Relaxed structures: F-43m CdTe(110) on I-42d CuAlSe2(110)

3 cells of CdTe(110) on 2 of CuAlSe2(110), with [1-1-2] along [1-10]; the film is strained by −1.4% and −2.6% in the plane and +2.1% along its normal. The learned potential PET-MAD placed the film on the substrate, for up to three pairs of terminations. DFT then relaxed up to 6 Å on each side of the interface, with the rest of the substrate held and the rest of the film rigid, and the same atoms of each slab alone.

The interface (24 Al, 30 Cd, 24 Cu, 48 Se and 30 Te atoms), relaxed in r2SCAN+rVV10:
156
Lattice="4.59 6.4109 0 -8.9543 6.4109 0 0 0 60.48" pbc="T T F"
Se -3.34 2.434 7.232
Se -5.522 8.845 7.232
Se -7.859 5.699 7.628
Se -1.087 5.699 7.628
Cu -1.486 3.404 8.239
Cu -3.668 9.815 8.239
Al -5.881 6.84 8.272
Al 0.891 6.84 8.272
Cu -6.414 9.324 9.375
Cu 0.358 9.324 9.375
Se 0.108 2.388 9.636
Se -4.434 5.476 9.565
Se 2.338 5.476 9.565
Al -2.228 6.397 9.58
Al 4.544 6.397 9.58
Se -2.075 8.799 9.636
Al -1.056 3.22 11.546
Cu -5.559 6.386 11.488
Cu 1.213 6.386 11.488
Al -3.239 9.631 11.546
Se -3.317 2.397 11.569
Se -1.074 5.612 11.561
Se -5.499 8.808 11.569
Se -3.256 12.023 11.561
Cu 0 0 13.524
Se 0.033 2.411 13.516
Al -4.477 3.205 13.524
Al 2.295 3.205 13.524
Se -4.454 5.603 13.532
Se 2.318 5.603 13.532
Cu -2.182 6.411 13.524
Se -2.149 8.822 13.516
Cu -1.091 3.205 15.495
Se -7.83 5.616 15.503
Se -1.058 5.616 15.503
Al -5.568 6.411 15.495
Al 1.204 6.411 15.495
Se -5.545 8.809 15.487
Se 1.227 8.809 15.487
Cu -3.273 9.616 15.495
Al 0 0 17.466
Se 0.023 2.397 17.474
Cu -4.477 3.206 17.466
Cu 2.295 3.205 17.466
Se -4.444 5.616 17.458
Se 2.328 5.616 17.458
Al -2.182 6.411 17.466
Se -2.159 8.809 17.474
Se -3.353 2.411 19.446
Al -1.091 3.205 19.438
Se -1.068 5.603 19.429
Cu -5.568 6.411 19.438
Cu 1.204 6.411 19.438
Se -5.535 8.822 19.446
Al -3.273 9.616 19.438
Se -3.25 12.014 19.429
Cu 0 0 21.409
Se 0.033 2.411 21.401
Al -4.477 3.206 21.409
Al 2.295 3.205 21.409
Se -4.454 5.603 21.417
Se 2.318 5.603 21.417
Cu -2.182 6.411 21.409
Se -2.149 8.822 21.401
Cu -1.091 3.205 23.38
Se -7.83 5.616 23.388
Se -1.058 5.616 23.388
Al -5.568 6.411 23.38
Al 1.204 6.411 23.38
Se -5.545 8.809 23.372
Se 1.227 8.809 23.372
Cu -3.273 9.616 23.38
Al 0.001 0.039 25.334
Se -0.036 2.428 25.331
Cu 2.231 3.218 25.32
Se -2.067 8.787 25.251
Se -4.412 5.603 25.371
Se 2.32 5.633 25.386
Al -2.152 6.397 25.361
Cu -4.381 3.178 25.464
Al -3.329 9.652 27.065
Se -7.691 5.617 27.196
Al -1.097 3.213 27.346
Se -5.542 8.796 27.253
Se -1.053 5.622 27.365
Cu -5.292 6.377 27.518
Cu 1.306 6.396 27.468
Se 1.213 8.806 27.543
Cu -2.836 6.498 28.71
Cu 4.277 6.471 28.699
Se 0.208 2.346 29.099
Se -2.442 8.868 29.072
Al -6.553 9.643 29.26
Al -0.174 9.525 29.432
Se 2.309 5.581 29.516
Se -4.698 5.484 29.695
Cd -3.143 6.979 31.497
Te -5.504 8.683 31.611
Te -0.561 8.254 31.842
Cd 1.729 6.548 31.964
Te -1.208 2.348 32.083
Cd -7.841 7.396 32.455
Te -3.303 5.574 34.052
Cd -0.695 9.993 34.106
Cd -5.36 10.054 34.157
Te -3.038 11.637 34.19
Te 1.282 5.172 34.324
Cd -1.187 3.798 34.377
Te -0.935 2.107 36.547
Cd -7.636 6.856 36.547
Cd -3.121 6.856 36.547
Cd 1.394 6.856 36.547
Te -5.375 8.518 36.547
Te -0.86 8.518 36.547
Cd -0.901 3.651 38.903
Te -3.155 5.313 38.903
Te 1.36 5.313 38.903
Cd -5.341 10.061 38.903
Cd -0.826 10.061 38.903
Te -3.08 11.724 38.903
Te -0.935 2.107 41.258
Cd -7.636 6.856 41.258
Cd -3.121 6.856 41.258
Cd 1.394 6.856 41.258
Te -5.375 8.518 41.258
Te -0.86 8.518 41.258
Cd -0.901 3.651 43.614
Te -3.155 5.313 43.614
Te 1.36 5.313 43.614
Cd -5.341 10.061 43.614
Cd -0.826 10.061 43.614
Te -3.08 11.724 43.614
Te -0.935 2.107 45.969
Cd -7.636 6.856 45.969
Cd -3.121 6.856 45.969
Cd 1.394 6.856 45.969
Te -5.375 8.518 45.969
Te -0.86 8.518 45.969
Cd -0.901 3.651 48.325
Te -3.155 5.313 48.325
Te 1.36 5.313 48.325
Cd -5.341 10.061 48.325
Cd -0.826 10.061 48.325
Te -3.08 11.724 48.325
Te -0.938 2.041 50.619
Te -5.377 8.452 50.619
Te -0.863 8.452 50.619
Cd -7.64 6.769 50.774
Cd -3.125 6.769 50.774
Cd 1.39 6.769 50.774
Cd -5.406 4.126 52.423
Cd -0.891 4.126 52.423
Cd -5.331 10.537 52.423
Te -3.15 5.475 53.258
Te 1.365 5.475 53.258
Te -3.074 11.886 53.258

The strained slab of F-43m CdTe(110) alone (30 Cd and 30 Te atoms), relaxed in r2SCAN+rVV10:
60
Lattice="4.59 6.4109 0 -8.9543 6.4109 0 0 0 35.84" pbc="T T F"
Te -0.937 2.271 7.1
Te -5.376 8.684 7.1
Te -0.861 8.68 7.101
Cd -7.634 7.336 7.938
Cd -3.119 7.335 7.936
Cd 1.396 7.334 7.936
Cd -0.914 3.569 9.582
Cd -5.354 9.98 9.582
Cd -0.838 9.981 9.583
Te -3.168 5.252 9.74
Te 1.347 5.251 9.739
Te -3.093 11.661 9.74
Te -0.938 2.114 12.03
Cd -7.638 6.863 12.03
Cd -3.123 6.863 12.03
Cd 1.391 6.863 12.03
Te -5.377 8.525 12.03
Te -0.862 8.525 12.03
Cd -0.904 3.658 14.386
Te -3.157 5.32 14.385
Te 1.357 5.32 14.385
Cd -5.343 10.069 14.386
Cd -0.828 10.069 14.386
Te -3.082 11.731 14.385
Te -0.938 2.114 16.741
Cd -7.638 6.863 16.741
Cd -3.123 6.863 16.741
Cd 1.391 6.863 16.741
Te -5.377 8.525 16.741
Te -0.862 8.525 16.741
Cd -0.904 3.658 19.097
Te -3.157 5.32 19.096
Te 1.357 5.32 19.096
Cd -5.343 10.069 19.097
Cd -0.828 10.069 19.097
Te -3.082 11.731 19.096
Te -0.938 2.114 21.452
Cd -7.638 6.863 21.452
Cd -3.123 6.863 21.452
Cd 1.391 6.863 21.452
Te -5.377 8.525 21.452
Te -0.862 8.525 21.452
Cd -0.904 3.658 23.808
Te -3.157 5.32 23.808
Te 1.357 5.32 23.808
Cd -5.343 10.069 23.808
Cd -0.828 10.069 23.808
Te -3.082 11.731 23.808
Te -0.94 2.049 26.101
Te -5.38 8.459 26.101
Te -0.865 8.459 26.101
Cd -7.642 6.776 26.256
Cd -3.127 6.776 26.256
Cd 1.388 6.776 26.256
Cd -5.408 4.133 27.906
Cd -0.894 4.133 27.906
Cd -5.333 10.544 27.906
Te -3.152 5.482 28.74
Te 1.363 5.482 28.74
Te -3.077 11.893 28.74
